Relaxed structures from a DFT study of the reaction B2H6(g) → BH3* + BH3(g) (dissociative adsorption) at the two atoms of one dimer (bare Si and bare Si) on otherwise H-covered Si(001)-2×1, with one Sb atom just under the site

They can include metastable forms and reference structures, such as a clean host or a free molecule. Learned potentials proposed many of the starting structures, and made any amorphous part.

A slab (B2H52SbSi111, net moment 1 μB), relaxed in r2SCAN+rVV10 with the first 64 atoms held:
166
Lattice="15.3748 0 0 0 15.3748 0 0 0 27.5" pbc="T T F"
H 1.922 0.789 6
H 5.766 0.789 6
H 9.609 0.789 6
H 13.453 0.789 6
H 1.922 3.055 6
H 5.766 3.055 6
H 9.609 3.055 6
H 13.453 3.055 6
H 1.922 4.633 6
H 5.766 4.633 6
H 9.609 4.633 6
H 13.453 4.633 6
H 1.922 6.899 6
H 5.766 6.899 6
H 9.609 6.899 6
H 13.453 6.899 6
H 1.922 8.476 6
H 5.766 8.476 6
H 9.609 8.476 6
H 13.453 8.476 6
H 1.922 10.742 6
H 5.766 10.742 6
H 9.609 10.742 6
H 13.453 10.742 6
H 1.922 12.32 6
H 5.766 12.32 6
H 9.609 12.32 6
H 13.453 12.32 6
H 1.922 14.586 6
H 5.766 14.586 6
H 9.609 14.586 6
H 13.453 14.586 6
Si 1.922 1.922 6.968
Si 5.766 1.922 6.968
Si 9.609 1.922 6.968
Si 13.453 1.922 6.968
Si 1.922 5.766 6.968
Si 5.766 5.766 6.968
Si 9.609 5.766 6.968
Si 13.453 5.766 6.968
Si 1.922 9.609 6.968
Si 5.766 9.609 6.968
Si 9.609 9.609 6.968
Si 13.453 9.609 6.968
Si 1.922 13.453 6.968
Si 5.766 13.453 6.968
Si 9.609 13.453 6.968
Si 13.453 13.453 6.968
Si 0 1.922 8.327
Si 3.844 1.922 8.327
Si 7.687 1.922 8.327
Si 11.531 1.922 8.327
Si 0 5.766 8.327
Si 3.844 5.766 8.327
Si 7.687 5.766 8.327
Si 11.531 5.766 8.327
Si 0 9.609 8.327
Si 3.844 9.609 8.327
Si 7.687 9.609 8.327
Si 11.531 9.609 8.327
Si 0 13.453 8.327
Si 3.844 13.453 8.327
Si 7.687 13.453 8.327
Si 11.531 13.453 8.327
Si 3.879 0 9.685
Si 7.658 0.001 9.686
Si 11.567 0 9.682
Si 15.346 -0.001 9.682
Si 3.861 3.84 9.678
Si 7.652 3.844 9.681
Si 11.565 3.843 9.684
Si 15.333 3.844 9.684
Si 3.867 7.691 9.681
Si 7.659 7.685 9.69
Si 11.567 7.689 9.683
Si 15.337 7.688 9.684
Si 3.885 11.529 9.69
Si 7.658 11.532 9.686
Si 11.565 11.531 9.684
Si 15.346 11.532 9.684
Si 1.91 3.842 10.96
Si 9.606 3.828 10.954
Si 1.914 7.692 10.96
Si 9.619 7.71 10.965
Si 1.926 11.529 10.957
Si 9.611 11.526 10.958
Si 1.924 15.372 10.959
Si 9.615 15.371 10.958
Si 5.754 3.816 11.108
Si 13.448 3.85 11.136
Si 5.756 7.72 11.118
Si 13.451 7.691 11.132
Si 5.776 11.519 11.138
Si 13.457 11.531 11.123
Si 5.769 15.37 11.129
Si 13.458 15.371 11.121
Si 9.697 5.764 12.238
Si 1.921 1.919 12.274
Si 9.622 1.915 12.279
Si 1.881 5.766 12.271
Si 1.928 9.611 12.279
Si 9.607 9.619 12.298
Si 9.616 13.449 12.269
Si 1.927 13.45 12.275
Si 5.625 5.761 12.445
Si 5.762 1.916 12.538
Si 13.461 1.917 12.52
Si 13.445 5.775 12.544
Si 13.457 9.614 12.529
Si 5.773 13.448 12.531
Si 13.457 13.451 12.525
Si 5.807 9.61 12.57
Si 0.11 1.917 13.768
Si 3.729 1.918 13.773
Si 7.806 1.886 13.766
Si 11.44 1.912 13.767
Si 0.092 5.77 13.79
Si 3.677 5.765 13.77
Si 11.426 5.795 13.809
Si 0.112 9.61 13.77
Si 3.748 9.611 13.766
Si 7.841 9.551 13.833
Si 11.436 9.62 13.772
Si 0.113 13.449 13.766
Si 3.739 13.449 13.769
Si 7.806 13.439 13.763
Si 11.427 13.448 13.764
Sb 7.761 5.888 13.916
Si 10.683 7.732 14.924
Si 0.704 3.837 14.995
Si 3.111 3.836 14.992
Si 10.868 3.831 15.001
Si 0.722 7.695 14.998
Si 3.126 7.698 14.989
Si 0.721 11.53 14.99
Si 3.13 11.528 14.99
Si 8.409 11.525 14.983
Si 10.819 11.536 14.993
Si 8.417 15.348 14.987
Si 0.718 15.37 14.988
Si 3.126 15.368 14.99
Si 10.825 15.367 14.986
Si 8.471 3.706 15.085
Si 8.331 7.889 15.507
H 3.662 0 16.383
H 0.173 3.821 16.389
H 11.415 3.827 16.391
H 3.657 3.854 16.381
H 0.216 7.702 16.399
H 3.673 7.673 16.377
H 0.185 11.532 16.383
H 3.666 11.532 16.384
H 11.362 11.548 16.383
H 7.884 11.552 16.381
H 0.181 15.372 16.381
H 7.877 15.368 16.378
H 11.361 15.372 16.379
H 7.935 3.719 16.477
H 13.19 8.504 16.787
H 12.317 6.668 17.109
H 14.112 5.859 17.604
B 12.543 7.881 17.569
B 13.117 6.301 18.086
H 11.556 8.324 18.062
H 13.363 7.493 18.551
H 12.481 5.689 18.882

A slab (B2H52SbSi111, net moment 1 μB), relaxed in r2SCAN+rVV10 with the first 64 atoms held:
166
Lattice="15.3748 0 0 0 15.3748 0 0 0 27.5" pbc="T T F"
H 1.922 0.789 6
H 5.766 0.789 6
H 9.609 0.789 6
H 13.453 0.789 6
H 1.922 3.055 6
H 5.766 3.055 6
H 9.609 3.055 6
H 13.453 3.055 6
H 1.922 4.633 6
H 5.766 4.633 6
H 9.609 4.633 6
H 13.453 4.633 6
H 1.922 6.899 6
H 5.766 6.899 6
H 9.609 6.899 6
H 13.453 6.899 6
H 1.922 8.476 6
H 5.766 8.476 6
H 9.609 8.476 6
H 13.453 8.476 6
H 1.922 10.742 6
H 5.766 10.742 6
H 9.609 10.742 6
H 13.453 10.742 6
H 1.922 12.32 6
H 5.766 12.32 6
H 9.609 12.32 6
H 13.453 12.32 6
H 1.922 14.586 6
H 5.766 14.586 6
H 9.609 14.586 6
H 13.453 14.586 6
Si 1.922 1.922 6.968
Si 5.766 1.922 6.968
Si 9.609 1.922 6.968
Si 13.453 1.922 6.968
Si 1.922 5.766 6.968
Si 5.766 5.766 6.968
Si 9.609 5.766 6.968
Si 13.453 5.766 6.968
Si 1.922 9.609 6.968
Si 5.766 9.609 6.968
Si 9.609 9.609 6.968
Si 13.453 9.609 6.968
Si 1.922 13.453 6.968
Si 5.766 13.453 6.968
Si 9.609 13.453 6.968
Si 13.453 13.453 6.968
Si 0 1.922 8.327
Si 3.844 1.922 8.327
Si 7.687 1.922 8.327
Si 11.531 1.922 8.327
Si 0 5.766 8.327
Si 3.844 5.766 8.327
Si 7.687 5.766 8.327
Si 11.531 5.766 8.327
Si 0 9.609 8.327
Si 3.844 9.609 8.327
Si 7.687 9.609 8.327
Si 11.531 9.609 8.327
Si 0 13.453 8.327
Si 3.844 13.453 8.327
Si 7.687 13.453 8.327
Si 11.531 13.453 8.327
Si 3.879 0 9.685
Si 7.657 0.001 9.685
Si 11.567 0 9.682
Si 15.345 -0.001 9.682
Si 3.861 3.84 9.677
Si 7.654 3.844 9.68
Si 11.566 3.843 9.685
Si 15.333 3.844 9.684
Si 3.867 7.691 9.68
Si 7.66 7.684 9.689
Si 11.567 7.689 9.684
Si 15.337 7.688 9.685
Si 3.884 11.529 9.689
Si 7.657 11.532 9.684
Si 11.565 11.531 9.685
Si 15.345 11.531 9.684
Si 1.91 3.841 10.959
Si 9.607 3.83 10.956
Si 1.915 7.693 10.96
Si 9.619 7.709 10.966
Si 1.926 11.529 10.958
Si 9.61 11.526 10.957
Si 1.924 15.372 10.959
Si 9.614 15.372 10.957
Si 5.755 3.815 11.105
Si 13.448 3.851 11.138
Si 5.757 7.719 11.116
Si 13.451 7.692 11.134
Si 5.776 11.521 11.135
Si 13.457 11.528 11.126
Si 5.769 15.37 11.128
Si 13.458 15.37 11.122
Si 9.702 5.765 12.243
Si 1.921 1.919 12.275
Si 9.621 1.916 12.278
Si 1.884 5.766 12.269
Si 1.927 9.611 12.281
Si 9.606 9.62 12.295
Si 1.926 13.45 12.276
Si 9.615 13.449 12.268
Si 5.63 5.758 12.441
Si 5.762 1.916 12.537
Si 13.46 1.917 12.521
Si 13.443 5.777 12.549
Si 13.455 9.612 12.536
Si 5.772 13.448 12.529
Si 13.457 13.451 12.526
Si 5.808 9.612 12.565
Si 0.11 1.917 13.769
Si 3.729 1.918 13.773
Si 7.805 1.886 13.765
Si 11.438 1.912 13.767
Si 0.096 5.771 13.788
Si 3.683 5.762 13.764
Si 11.427 5.798 13.82
Si 0.114 9.608 13.776
Si 3.752 9.613 13.761
Si 7.839 9.553 13.829
Si 11.429 9.614 13.771
Si 0.112 13.448 13.768
Si 3.74 13.449 13.768
Si 7.806 13.44 13.762
Si 11.426 13.447 13.763
Sb 7.762 5.888 13.915
Si 10.681 7.731 14.94
Si 0.706 3.839 14.993
Si 3.113 3.837 14.991
Si 10.867 3.83 15.004
Si 0.742 7.692 14.995
Si 3.142 7.697 14.98
Si 0.723 11.529 14.993
Si 3.132 11.527 14.99
Si 8.407 11.525 14.98
Si 10.817 11.534 14.989
Si 8.416 15.349 14.986
Si 0.718 15.369 14.989
Si 3.127 15.368 14.99
Si 10.823 15.366 14.985
Si 8.47 3.705 15.085
Si 8.324 7.891 15.503
H 13.348 9.222 16.254
H 3.663 0 16.383
H 0.173 3.832 16.387
H 11.412 3.818 16.393
H 3.66 3.857 16.38
H 0.266 7.686 16.407
H 3.685 7.67 16.37
H 0.188 11.532 16.387
H 3.67 11.53 16.382
H 11.358 11.545 16.38
H 7.881 11.551 16.378
H 0.183 15.372 16.382
H 7.874 15.369 16.377
H 11.359 15.372 16.379
H 7.933 3.717 16.475
H 13.183 7.307 17.049
B 13.105 8.489 17.162
H 11.945 8.806 17.695
H 13.841 8.857 18.199
B 12.685 9.191 18.713
H 12.623 10.374 18.803
H 12.456 8.474 19.633

A slab (B2H52SbSi111, net moment 1 μB), relaxed in r2SCAN+rVV10 with the first 64 atoms held:
166
Lattice="15.3748 0 0 0 15.3748 0 0 0 27.5" pbc="T T F"
H 1.922 0.789 6
H 5.766 0.789 6
H 9.609 0.789 6
H 13.453 0.789 6
H 1.922 3.055 6
H 5.766 3.055 6
H 9.609 3.055 6
H 13.453 3.055 6
H 1.922 4.633 6
H 5.766 4.633 6
H 9.609 4.633 6
H 13.453 4.633 6
H 1.922 6.899 6
H 5.766 6.899 6
H 9.609 6.899 6
H 13.453 6.899 6
H 1.922 8.476 6
H 5.766 8.476 6
H 9.609 8.476 6
H 13.453 8.476 6
H 1.922 10.742 6
H 5.766 10.742 6
H 9.609 10.742 6
H 13.453 10.742 6
H 1.922 12.32 6
H 5.766 12.32 6
H 9.609 12.32 6
H 13.453 12.32 6
H 1.922 14.586 6
H 5.766 14.586 6
H 9.609 14.586 6
H 13.453 14.586 6
Si 1.922 1.922 6.968
Si 5.766 1.922 6.968
Si 9.609 1.922 6.968
Si 13.453 1.922 6.968
Si 1.922 5.766 6.968
Si 5.766 5.766 6.968
Si 9.609 5.766 6.968
Si 13.453 5.766 6.968
Si 1.922 9.609 6.968
Si 5.766 9.609 6.968
Si 9.609 9.609 6.968
Si 13.453 9.609 6.968
Si 1.922 13.453 6.968
Si 5.766 13.453 6.968
Si 9.609 13.453 6.968
Si 13.453 13.453 6.968
Si 0 1.922 8.327
Si 3.844 1.922 8.327
Si 7.687 1.922 8.327
Si 11.531 1.922 8.327
Si 0 5.766 8.327
Si 3.844 5.766 8.327
Si 7.687 5.766 8.327
Si 11.531 5.766 8.327
Si 0 9.609 8.327
Si 3.844 9.609 8.327
Si 7.687 9.609 8.327
Si 11.531 9.609 8.327
Si 0 13.453 8.327
Si 3.844 13.453 8.327
Si 7.687 13.453 8.327
Si 11.531 13.453 8.327
Si 3.879 0.001 9.686
Si 7.657 0.001 9.685
Si 11.567 0 9.682
Si 15.346 -0.001 9.682
Si 3.861 3.84 9.678
Si 7.652 3.844 9.68
Si 11.565 3.843 9.684
Si 15.333 3.844 9.684
Si 3.868 7.691 9.681
Si 7.661 7.684 9.691
Si 11.567 7.689 9.684
Si 15.337 7.688 9.685
Si 3.886 11.529 9.69
Si 7.658 11.532 9.685
Si 11.565 11.531 9.685
Si 15.345 11.532 9.684
Si 1.91 3.842 10.96
Si 9.605 3.828 10.954
Si 1.915 7.693 10.96
Si 9.62 7.707 10.968
Si 1.927 11.53 10.957
Si 9.611 11.523 10.959
Si 1.924 15.373 10.959
Si 9.614 15.37 10.957
Si 5.754 3.817 11.108
Si 13.448 3.851 11.136
Si 5.757 7.719 11.118
Si 13.451 7.691 11.133
Si 5.777 11.52 11.137
Si 13.457 11.531 11.123
Si 5.769 15.37 11.129
Si 13.458 15.371 11.121
Si 9.7 5.761 12.241
Si 1.92 1.92 12.275
Si 9.62 1.914 12.276
Si 1.883 5.767 12.269
Si 1.93 9.612 12.279
Si 9.609 9.617 12.3
Si 9.616 13.448 12.268
Si 1.927 13.451 12.275
Si 5.629 5.761 12.447
Si 5.762 1.916 12.538
Si 13.46 1.917 12.52
Si 13.442 5.775 12.546
Si 13.457 9.614 12.53
Si 5.773 13.448 12.53
Si 13.458 13.451 12.525
Si 5.809 9.611 12.569
Si 0.108 1.919 13.769
Si 3.729 1.92 13.774
Si 7.805 1.886 13.765
Si 11.438 1.912 13.764
Si 0.093 5.774 13.786
Si 3.679 5.766 13.769
Si 11.427 5.793 13.814
Si 0.114 9.612 13.769
Si 3.75 9.613 13.765
Si 7.842 9.55 13.834
Si 11.437 9.613 13.775
Si 7.807 13.439 13.763
Si 11.428 13.448 13.763
Si 0.113 13.45 13.766
Si 3.74 13.45 13.768
Sb 7.764 5.888 13.918
Si 10.689 7.724 14.936
Si 0.702 3.842 14.993
Si 3.11 3.838 14.992
Si 10.87 3.828 15.004
Si 0.726 7.697 14.995
Si 3.129 7.7 14.987
Si 0.723 11.532 14.991
Si 3.131 11.529 14.99
Si 8.409 11.525 14.982
Si 10.82 11.535 14.99
Si 8.417 15.348 14.986
Si 0.718 15.371 14.988
Si 3.126 15.369 14.99
Si 10.825 15.367 14.984
Si 8.473 3.705 15.086
Si 8.332 7.89 15.507
H 3.662 0 16.383
H 0.169 3.836 16.387
H 11.417 3.809 16.392
H 3.655 3.857 16.382
H 0.222 7.705 16.397
H 3.676 7.673 16.375
H 0.187 11.534 16.384
H 3.668 11.533 16.383
H 11.362 11.548 16.382
H 7.886 11.552 16.381
H 0.182 15.372 16.381
H 7.877 15.368 16.377
H 11.361 15.373 16.377
H 7.934 3.716 16.476
H 13.316 6.598 16.613
H 12.317 8.221 17.383
B 12.657 6.961 17.537
H 11.722 6.334 17.918
H 14.059 9.042 18.032
B 13.122 8.413 18.407
H 13.478 7.167 18.564
H 12.47 8.754 19.34

A slab (BH49SbSi111, net moment 1 μB), relaxed in r2SCAN+rVV10 with the first 64 atoms held:
162
Lattice="15.3748 0 0 0 15.3748 0 0 0 27.5" pbc="T T F"
H 1.922 0.789 6
H 5.766 0.789 6
H 9.609 0.789 6
H 13.453 0.789 6
H 1.922 3.055 6
H 5.766 3.055 6
H 9.609 3.055 6
H 13.453 3.055 6
H 1.922 4.633 6
H 5.766 4.633 6
H 9.609 4.633 6
H 13.453 4.633 6
H 1.922 6.899 6
H 5.766 6.899 6
H 9.609 6.899 6
H 13.453 6.899 6
H 1.922 8.476 6
H 5.766 8.476 6
H 9.609 8.476 6
H 13.453 8.476 6
H 1.922 10.742 6
H 5.766 10.742 6
H 9.609 10.742 6
H 13.453 10.742 6
H 1.922 12.32 6
H 5.766 12.32 6
H 9.609 12.32 6
H 13.453 12.32 6
H 1.922 14.586 6
H 5.766 14.586 6
H 9.609 14.586 6
H 13.453 14.586 6
Si 1.922 1.922 6.968
Si 5.766 1.922 6.968
Si 9.609 1.922 6.968
Si 13.453 1.922 6.968
Si 1.922 5.766 6.968
Si 5.766 5.766 6.968
Si 9.609 5.766 6.968
Si 13.453 5.766 6.968
Si 1.922 9.609 6.968
Si 5.766 9.609 6.968
Si 9.609 9.609 6.968
Si 13.453 9.609 6.968
Si 1.922 13.453 6.968
Si 5.766 13.453 6.968
Si 9.609 13.453 6.968
Si 13.453 13.453 6.968
Si 0 1.922 8.327
Si 3.844 1.922 8.327
Si 7.687 1.922 8.327
Si 11.531 1.922 8.327
Si 0 5.766 8.327
Si 3.844 5.766 8.327
Si 7.687 5.766 8.327
Si 11.531 5.766 8.327
Si 0 9.609 8.327
Si 3.844 9.609 8.327
Si 7.687 9.609 8.327
Si 11.531 9.609 8.327
Si 0 13.453 8.327
Si 3.844 13.453 8.327
Si 7.687 13.453 8.327
Si 11.531 13.453 8.327
Si 3.879 0.001 9.686
Si 7.657 0.001 9.686
Si 11.568 0 9.682
Si 15.346 0 9.682
Si 3.86 3.839 9.676
Si 7.652 3.846 9.683
Si 11.565 3.842 9.683
Si 15.335 3.844 9.684
Si 3.867 7.691 9.68
Si 7.659 7.685 9.69
Si 11.568 7.689 9.683
Si 15.338 7.688 9.684
Si 3.884 11.53 9.689
Si 7.657 11.53 9.688
Si 11.565 11.531 9.684
Si 15.347 11.532 9.683
Si 1.912 3.841 10.961
Si 9.608 3.83 10.956
Si 1.916 7.693 10.961
Si 9.618 7.709 10.966
Si 1.927 11.529 10.959
Si 9.613 11.524 10.961
Si 1.925 15.372 10.959
Si 9.614 15.372 10.956
Si 5.75 3.815 11.108
Si 13.449 3.847 11.132
Si 5.755 7.719 11.118
Si 13.452 7.691 11.132
Si 5.772 11.521 11.137
Si 13.458 11.534 11.12
Si 5.769 15.371 11.13
Si 13.458 15.371 11.12
Si 9.701 5.767 12.244
Si 1.922 1.919 12.275
Si 9.621 1.916 12.279
Si 1.888 5.767 12.27
Si 1.932 9.611 12.282
Si 9.617 9.615 12.302
Si 1.928 13.451 12.276
Si 9.616 13.45 12.269
Si 5.613 5.76 12.445
Si 5.761 1.917 12.541
Si 13.462 1.916 12.519
Si 13.448 5.77 12.538
Si 13.462 9.619 12.524
Si 5.771 13.449 12.533
Si 13.459 13.452 12.524
Si 5.79 9.611 12.568
Si 0.11 1.917 13.768
Si 3.728 1.92 13.776
Si 7.807 1.887 13.768
Si 11.44 1.911 13.765
Si 0.095 5.769 13.779
Si 3.673 5.77 13.784
Si 11.438 5.788 13.812
Si 0.113 9.613 13.765
Si 3.741 9.607 13.783
Si 7.829 9.597 13.813
Si 11.449 9.62 13.777
Si 3.738 13.449 13.771
Si 7.807 13.444 13.763
Si 11.429 13.45 13.761
Si 0.113 13.45 13.766
Sb 7.752 5.847 13.901
Si 0.702 3.84 14.992
Si 3.11 3.836 14.998
Si 10.873 3.826 15.006
Si 0.705 7.694 14.993
Si 3.112 7.698 15.012
Si 10.784 7.726 14.975
Si 0.721 11.531 14.99
Si 3.13 11.531 14.998
Si 8.412 11.542 14.996
Si 10.822 11.54 14.994
Si 0.717 15.37 14.989
Si 3.126 15.369 14.992
Si 8.418 15.35 14.988
Si 10.826 15.367 14.986
Si 8.477 3.693 15.101
Si 8.405 7.898 15.37
H 3.661 0 16.385
H 0.163 3.834 16.383
H 11.426 3.817 16.392
H 3.653 3.852 16.388
H 0.157 7.696 16.38
H 3.64 7.67 16.403
H 0.178 11.533 16.38
H 3.663 11.538 16.39
H 7.88 11.566 16.388
H 11.369 11.554 16.382
H 0.179 15.372 16.38
H 7.877 15.368 16.378
H 11.364 15.372 16.378
H 7.932 3.711 16.486
H 6.29 7.783 16.759
B 7.453 7.767 17.121
H 7.798 6.725 17.631
H 7.781 8.76 17.733

A slab (BH49SbSi111, net moment 1 μB), relaxed in r2SCAN+rVV10 with the first 64 atoms held:
162
Lattice="15.3748 0 0 0 15.3748 0 0 0 27.5" pbc="T T F"
H 1.922 0.789 6
H 5.766 0.789 6
H 9.609 0.789 6
H 13.453 0.789 6
H 1.922 3.055 6
H 5.766 3.055 6
H 9.609 3.055 6
H 13.453 3.055 6
H 1.922 4.633 6
H 5.766 4.633 6
H 9.609 4.633 6
H 13.453 4.633 6
H 1.922 6.899 6
H 5.766 6.899 6
H 9.609 6.899 6
H 13.453 6.899 6
H 1.922 8.476 6
H 5.766 8.476 6
H 9.609 8.476 6
H 13.453 8.476 6
H 1.922 10.742 6
H 5.766 10.742 6
H 9.609 10.742 6
H 13.453 10.742 6
H 1.922 12.32 6
H 5.766 12.32 6
H 9.609 12.32 6
H 13.453 12.32 6
H 1.922 14.586 6
H 5.766 14.586 6
H 9.609 14.586 6
H 13.453 14.586 6
Si 1.922 1.922 6.968
Si 5.766 1.922 6.968
Si 9.609 1.922 6.968
Si 13.453 1.922 6.968
Si 1.922 5.766 6.968
Si 5.766 5.766 6.968
Si 9.609 5.766 6.968
Si 13.453 5.766 6.968
Si 1.922 9.609 6.968
Si 5.766 9.609 6.968
Si 9.609 9.609 6.968
Si 13.453 9.609 6.968
Si 1.922 13.453 6.968
Si 5.766 13.453 6.968
Si 9.609 13.453 6.968
Si 13.453 13.453 6.968
Si 0 1.922 8.327
Si 3.844 1.922 8.327
Si 7.687 1.922 8.327
Si 11.531 1.922 8.327
Si 0 5.766 8.327
Si 3.844 5.766 8.327
Si 7.687 5.766 8.327
Si 11.531 5.766 8.327
Si 0 9.609 8.327
Si 3.844 9.609 8.327
Si 7.687 9.609 8.327
Si 11.531 9.609 8.327
Si 0 13.453 8.327
Si 3.844 13.453 8.327
Si 7.687 13.453 8.327
Si 11.531 13.453 8.327
Si 3.879 0.001 9.686
Si 7.657 0.001 9.686
Si 11.567 0 9.683
Si 15.346 0 9.682
Si 3.86 3.839 9.676
Si 7.652 3.845 9.683
Si 11.566 3.842 9.683
Si 15.335 3.844 9.684
Si 3.867 7.692 9.68
Si 7.659 7.685 9.69
Si 11.569 7.689 9.682
Si 15.338 7.688 9.685
Si 3.883 11.53 9.688
Si 7.657 11.531 9.688
Si 11.565 11.531 9.685
Si 15.346 11.531 9.684
Si 1.912 3.842 10.961
Si 9.609 3.828 10.954
Si 1.916 7.693 10.961
Si 9.62 7.709 10.963
Si 1.927 11.529 10.959
Si 9.613 11.524 10.961
Si 1.924 15.372 10.959
Si 9.614 15.371 10.957
Si 5.75 3.815 11.107
Si 13.449 3.849 11.135
Si 5.755 7.719 11.117
Si 13.453 7.691 11.133
Si 5.771 11.522 11.136
Si 13.457 11.532 11.122
Si 5.769 15.371 11.13
Si 13.458 15.371 11.121
Si 9.707 5.766 12.237
Si 1.921 1.919 12.275
Si 9.621 1.916 12.279
Si 1.889 5.767 12.271
Si 1.932 9.611 12.282
Si 9.617 9.614 12.3
Si 9.615 13.45 12.27
Si 1.927 13.451 12.276
Si 5.613 5.76 12.443
Si 5.761 1.917 12.541
Si 13.462 1.916 12.52
Si 13.448 5.772 12.543
Si 13.46 9.616 12.528
Si 5.771 13.449 12.533
Si 13.458 13.452 12.525
Si 5.789 9.613 12.565
Si 0.11 1.918 13.769
Si 3.728 1.92 13.776
Si 7.806 1.886 13.768
Si 11.44 1.911 13.766
Si 0.097 5.77 13.782
Si 3.674 5.77 13.784
Si 11.434 5.793 13.816
Si 0.114 9.612 13.768
Si 3.742 9.608 13.781
Si 7.828 9.593 13.809
Si 11.444 9.617 13.78
Si 3.738 13.449 13.771
Si 7.806 13.442 13.764
Si 11.428 13.449 13.762
Si 0.113 13.45 13.766
Sb 7.757 5.848 13.89
Si 0.704 3.841 14.992
Si 3.112 3.837 14.999
Si 10.871 3.827 15.005
Si 0.712 7.695 14.997
Si 3.121 7.699 15.013
Si 10.764 7.727 14.981
Si 0.722 11.531 14.991
Si 3.131 11.531 14.998
Si 8.41 11.538 14.994
Si 10.82 11.539 14.993
Si 8.417 15.349 14.988
Si 0.717 15.371 14.989
Si 3.126 15.369 14.992
Si 10.825 15.367 14.986
Si 8.475 3.697 15.098
Si 8.376 7.894 15.376
H 3.662 0 16.385
H 0.164 3.834 16.384
H 11.422 3.818 16.391
H 3.654 3.852 16.388
H 0.164 7.696 16.385
H 3.662 7.673 16.4
H 0.18 11.533 16.381
H 3.665 11.537 16.39
H 7.881 11.558 16.387
H 11.365 11.554 16.382
H 0.179 15.372 16.381
H 7.876 15.368 16.379
H 11.363 15.371 16.378
H 7.928 3.724 16.482
H 6.645 6.826 16.984
B 7.372 7.789 17.124
H 6.767 8.842 17.143
H 8.185 7.665 18.008

A slab (BH49SbSi111, net moment 1 μB), relaxed in r2SCAN+rVV10 with the first 64 atoms held:
162
Lattice="15.3748 0 0 0 15.3748 0 0 0 27.5" pbc="T T F"
H 1.922 0.789 6
H 5.766 0.789 6
H 9.609 0.789 6
H 13.453 0.789 6
H 1.922 3.055 6
H 5.766 3.055 6
H 9.609 3.055 6
H 13.453 3.055 6
H 1.922 4.633 6
H 5.766 4.633 6
H 9.609 4.633 6
H 13.453 4.633 6
H 1.922 6.899 6
H 5.766 6.899 6
H 9.609 6.899 6
H 13.453 6.899 6
H 1.922 8.476 6
H 5.766 8.476 6
H 9.609 8.476 6
H 13.453 8.476 6
H 1.922 10.742 6
H 5.766 10.742 6
H 9.609 10.742 6
H 13.453 10.742 6
H 1.922 12.32 6
H 5.766 12.32 6
H 9.609 12.32 6
H 13.453 12.32 6
H 1.922 14.586 6
H 5.766 14.586 6
H 9.609 14.586 6
H 13.453 14.586 6
Si 1.922 1.922 6.968
Si 5.766 1.922 6.968
Si 9.609 1.922 6.968
Si 13.453 1.922 6.968
Si 1.922 5.766 6.968
Si 5.766 5.766 6.968
Si 9.609 5.766 6.968
Si 13.453 5.766 6.968
Si 1.922 9.609 6.968
Si 5.766 9.609 6.968
Si 9.609 9.609 6.968
Si 13.453 9.609 6.968
Si 1.922 13.453 6.968
Si 5.766 13.453 6.968
Si 9.609 13.453 6.968
Si 13.453 13.453 6.968
Si 0 1.922 8.327
Si 3.844 1.922 8.327
Si 7.687 1.922 8.327
Si 11.531 1.922 8.327
Si 0 5.766 8.327
Si 3.844 5.766 8.327
Si 7.687 5.766 8.327
Si 11.531 5.766 8.327
Si 0 9.609 8.327
Si 3.844 9.609 8.327
Si 7.687 9.609 8.327
Si 11.531 9.609 8.327
Si 0 13.453 8.327
Si 3.844 13.453 8.327
Si 7.687 13.453 8.327
Si 11.531 13.453 8.327
Si 3.885 0.001 9.685
Si 7.663 0.001 9.689
Si 11.569 -0.001 9.682
Si 3.863 3.839 9.676
Si 7.655 3.846 9.682
Si 11.559 3.845 9.686
Si 15.336 3.842 9.681
Si 3.864 7.693 9.68
Si 7.663 7.683 9.694
Si 11.545 7.683 9.7
Si 15.332 7.689 9.683
Si 3.887 11.529 9.685
Si 7.656 11.532 9.68
Si 11.577 11.534 9.674
Si 15.354 11.532 9.679
Si 15.352 15.373 9.678
Si 9.619 11.541 10.933
Si 1.93 -0.001 10.956
Si 1.913 3.839 10.955
Si 9.602 3.833 10.969
Si 1.911 7.693 10.955
Si 9.599 7.681 11.013
Si 1.932 11.531 10.956
Si 9.621 15.371 10.964
Si 5.774 0.002 11.132
Si 5.753 3.825 11.1
Si 13.451 3.843 11.123
Si 5.755 7.711 11.106
Si 13.442 7.685 11.129
Si 5.776 11.529 11.133
Si 13.468 11.538 11.111
Si 13.466 15.364 11.111
Si 1.932 1.919 12.272
Si 9.635 1.916 12.28
Si 9.636 5.73 12.323
Si 1.877 5.766 12.26
Si 1.931 9.612 12.274
Si 9.622 9.646 12.268
Si 9.623 13.445 12.27
Si 1.933 13.453 12.273
Si 5.609 5.766 12.413
Si 5.78 1.927 12.54
Si 13.475 1.908 12.505
Si 13.444 5.763 12.528
Si 13.473 9.623 12.511
Si 5.776 13.451 12.53
Si 13.467 13.451 12.518
Si 5.784 9.61 12.553
Si 11.448 9.684 13.747
Si 0.118 1.915 13.76
Si 3.741 1.921 13.77
Si 7.832 1.868 13.773
Si 11.461 1.892 13.754
Si 11.447 5.705 13.827
Si 0.088 5.764 13.773
Si 3.671 5.766 13.751
Si 0.118 9.615 13.764
Si 3.74 9.61 13.774
Si 7.841 9.681 13.783
Si 7.809 13.448 13.76
Si 11.442 13.449 13.759
Si 0.119 13.452 13.763
Si 3.744 13.452 13.769
Sb 7.684 5.716 14.047
Si 10.748 7.73 14.78
Si 3.133 -0.002 14.988
Si 0.705 3.838 14.984
Si 3.113 3.841 14.981
Si 0.705 7.69 14.985
Si 3.114 7.689 14.985
Si 0.724 11.534 14.987
Si 3.131 11.533 14.991
Si 8.424 11.573 15.011
Si 10.823 11.559 15.01
Si 8.434 15.343 14.981
Si 0.724 15.372 14.985
Si 10.835 15.363 14.979
Si 10.924 3.753 15.056
Si 8.582 3.546 15.193
Si 8.456 7.918 15.165
H 0.187 0 16.378
H 3.667 0.002 16.382
H 0.17 3.831 16.378
H 11.544 3.754 16.412
H 3.658 3.869 16.371
H 0.169 7.696 16.378
H 3.657 7.661 16.375
H 11.031 7.769 16.367
H 0.185 11.533 16.379
H 3.666 11.533 16.385
H 7.873 11.565 16.398
H 11.384 11.551 16.392
H 7.891 15.36 16.371
H 11.379 15.367 16.369
H 8.023 3.561 16.573
B 9.68 7.846 16.789
H 9.636 6.802 17.375
H 9.786 8.877 17.39
